Relaxed structures from a DFT study of a free-standing (001) film of 6 cation layers cut from brookite (Pbca) TiO2; indexed on a 9.2 × 5.4 × 5.1 Å cell, bare

They can include metastable forms, forms that only their symmetry keeps from distorting, and reference structures, such as a clean host or a free molecule. Many lattices were held, and may come from another functional. Learned potentials proposed many of the starting structures, and made any amorphous part.

A film (48 O and 24 Ti atoms), relaxed in r2SCAN+rVV10:
72
Lattice="5.4414 0 0 0 9.1668 0 0 0 29.4" pbc="T T F"
O 0.845 1.754 6.984
O 3.565 2.833 6.984
O 4.94 6.545 7.379
O 2.219 7.209 7.378
Ti 4.672 1.621 7.765
Ti 1.951 2.966 7.765
O 3.821 0.116 8.384
O 1.101 4.472 8.385
Ti 1.029 6.349 8.396
Ti 3.749 7.405 8.395
O 4.865 2.217 9.435
O 2.145 2.372 9.435
O 2.757 6.486 9.706
O 0.036 7.269 9.707
Ti 3.273 1.099 10.411
Ti 0.552 3.491 10.41
O 4.663 4.667 10.515
O 1.945 9.088 10.518
O 4.664 0.117 11.192
O 1.942 4.472 11.192
Ti 3.415 5.734 11.339
Ti 0.694 8.022 11.339
O 3.285 2.083 11.981
O 0.565 2.504 11.978
O 4.83 6.699 12.31
O 2.11 7.057 12.309
Ti 4.912 1.141 12.885
Ti 2.19 3.446 12.884
O 3.542 4.68 13.066
O 0.822 9.075 13.066
O 3.545 0.08 13.766
O 0.824 4.507 13.766
Ti 4.927 5.792 13.959
Ti 2.207 7.962 13.96
O 4.83 2.113 14.528
O 2.11 2.477 14.53
O 3.331 6.695 14.87
O 0.611 7.058 14.872
Ti 3.235 1.21 15.439
Ti 0.513 3.38 15.441
O 4.616 4.665 15.634
O 1.896 9.091 15.634
O 4.619 0.097 16.333
O 1.899 4.492 16.334
Ti 3.25 5.726 16.516
Ti 0.529 8.031 16.515
O 3.331 2.115 17.09
O 0.611 2.473 17.09
O 4.876 6.668 17.421
O 2.155 7.089 17.419
Ti 4.748 1.15 18.061
Ti 2.026 3.438 18.061
O 3.498 4.7 18.208
O 0.777 9.055 18.208
O 3.496 0.084 18.882
O 0.777 4.505 18.884
Ti 4.889 5.682 18.99
Ti 2.168 8.073 18.989
O 5.403 1.904 19.693
O 2.682 2.685 19.694
O 3.296 6.801 19.965
O 0.576 6.955 19.965
Ti 1.69 1.766 21.004
Ti 4.41 2.822 21.004
O 4.339 4.7 21.015
O 1.619 9.056 21.015
Ti 3.489 6.205 21.635
Ti 0.768 7.55 21.635
O 3.22 1.963 22.022
O 0.499 2.626 22.022
O 1.875 6.339 22.416
O 4.596 7.417 22.416

A film (48 O and 24 Ti atoms), relaxed in r2SCAN+rVV10:
72
Lattice="5.4414 0 0 0 9.1668 0 0 0 29.5" pbc="T T F"
O 3.693 2.103 7.016
O 0.973 2.483 7.015
Ti 5.231 1.36 7.75
Ti 2.51 3.228 7.751
O 3.581 4.812 7.794
O 0.861 8.941 7.793
O 3.562 0.041 8.707
O 0.84 4.544 8.704
Ti 4.713 5.566 8.976
Ti 1.991 8.187 8.976
O 5.061 2.031 9.469
O 2.34 2.558 9.472
O 3.237 6.668 9.779
O 0.518 7.085 9.782
Ti 3.425 1.104 10.254
Ti 0.704 3.483 10.255
O 4.562 4.591 10.511
O 1.84 9.166 10.509
O 4.602 0.058 11.285
O 1.882 4.53 11.283
Ti 3.203 5.843 11.472
Ti 0.483 7.913 11.472
O 3.372 2.109 12.005
O 0.652 2.479 12.002
O 4.813 6.68 12.345
O 2.093 7.079 12.343
Ti 4.975 1.253 12.893
Ti 2.255 3.336 12.892
O 3.543 4.678 13.106
O 0.824 9.08 13.106
O 3.546 0.088 13.823
O 0.824 4.502 13.821
Ti 4.884 5.715 14.055
Ti 2.163 8.042 14.056
O 4.877 2.112 14.571
O 2.157 2.483 14.574
O 3.286 6.693 14.926
O 0.567 7.064 14.929
Ti 3.281 1.133 15.443
Ti 0.559 3.46 15.444
O 4.62 4.673 15.678
O 1.898 9.087 15.676
O 4.619 0.095 16.394
O 1.9 4.497 16.393
Ti 3.189 5.84 16.608
Ti 0.468 7.922 16.607
O 3.35 2.096 17.157
O 0.63 2.495 17.155
O 4.791 6.696 17.497
O 2.071 7.066 17.495
Ti 4.96 1.262 18.027
Ti 2.24 3.332 18.027
O 3.561 4.645 18.216
O 0.842 9.116 18.214
O 3.603 0.009 18.99
O 0.881 4.585 18.989
Ti 4.739 5.692 19.245
Ti 2.018 8.071 19.246
O 4.926 2.09 19.717
O 2.206 2.507 19.721
O 3.102 6.617 20.028
O 0.382 7.144 20.031
Ti 3.452 0.989 20.523
Ti 0.73 3.609 20.523
O 4.603 4.63 20.795
O 1.881 9.134 20.792
O 4.581 0.234 21.707
O 1.862 4.363 21.706
Ti 2.932 5.947 21.749
Ti 0.211 7.815 21.75
O 4.469 6.692 22.485
O 1.749 7.072 22.483

A film (48 O and 24 Ti atoms), relaxed in r2SCAN+rVV10:
72
Lattice="5.4414 0 0 0 9.1668 0 0 0 29.4" pbc="T T F"
O 0.836 1.751 6.978
O 3.557 2.827 6.978
O 4.938 6.545 7.364
O 2.217 7.202 7.364
Ti 4.664 1.618 7.762
Ti 1.944 2.961 7.762
O 3.811 0.112 8.384
O 1.091 4.467 8.385
Ti 1.024 6.346 8.383
Ti 3.744 7.4 8.383
O 4.861 2.214 9.429
O 2.141 2.365 9.428
O 2.75 6.483 9.693
O 0.029 7.262 9.693
Ti 3.264 1.08 10.399
Ti 0.543 3.5 10.399
O 4.65 4.664 10.515
O 1.931 9.082 10.516
O 4.65 0.11 11.183
O 1.929 4.469 11.184
Ti 3.388 5.729 11.331
Ti 0.667 8.016 11.331
O 3.285 2.08 11.975
O 0.566 2.498 11.972
O 4.802 6.699 12.303
O 2.081 7.048 12.302
Ti 4.91 1.167 12.887
Ti 2.188 3.41 12.887
O 3.521 4.677 13.059
O 0.801 9.068 13.059
O 3.522 0.073 13.756
O 0.801 4.505 13.756
Ti 4.872 5.79 13.955
Ti 2.151 7.953 13.956
O 4.847 2.104 14.519
O 2.127 2.478 14.522
O 3.297 6.692 14.869
O 0.577 7.051 14.87
Ti 3.215 1.116 15.394
Ti 0.493 3.463 15.396
O 4.594 4.673 15.622
O 1.873 9.074 15.62
O 4.597 0.083 16.333
O 1.877 4.496 16.334
Ti 3.177 5.813 16.559
Ti 0.457 7.935 16.557
O 3.323 2.085 17.098
O 0.603 2.493 17.096
O 4.786 6.687 17.443
O 2.065 7.061 17.44
Ti 4.934 1.254 17.966
Ti 2.214 3.325 17.966
O 3.543 4.636 18.157
O 0.824 9.111 18.155
O 3.587 0.001 18.93
O 0.865 4.578 18.929
Ti 4.729 5.692 19.181
Ti 2.008 8.057 19.182
O 4.905 2.084 19.654
O 2.186 2.499 19.657
O 3.092 6.61 19.967
O 0.372 7.136 19.97
Ti 3.434 0.98 20.464
Ti 0.712 3.602 20.465
O 4.588 4.625 20.737
O 1.867 9.125 20.733
O 4.57 0.228 21.643
O 1.85 4.354 21.643
Ti 2.927 5.936 21.687
Ti 0.206 7.812 21.689
O 4.463 6.688 22.422
O 1.743 7.062 22.42
